Relaxed crystal structures

BaCrH3 (Pm-3m), relaxed in r2SCAN:
{"group": "Pm-3m", "cell": {"a": 4.086}, "sites": [["Ba", "1a", 0, 0, 0], ["Cr", "1b", 0.5, 0.5, 0.5], ["H", "3c", 0, 0.5, 0.5]]}

TbCrSe3 (Pnma), relaxed in r2SCAN:
{"group": "Pnma", "cell": {"a": 8.439, "b": 3.866, "c": 13.21}, "sites": [["Tb", "4c", 0.0618, 0.25, 0.1745], ["Cr", "4c", 0.3315, 0.25, 0.9548], ["Se", "4c", 0.199, 0.25, 0.7842], ["Se", "4c", 0.3472, 0.25, 0.5156], ["Se", "4c", 0.5032, 0.25, 0.1078]]}
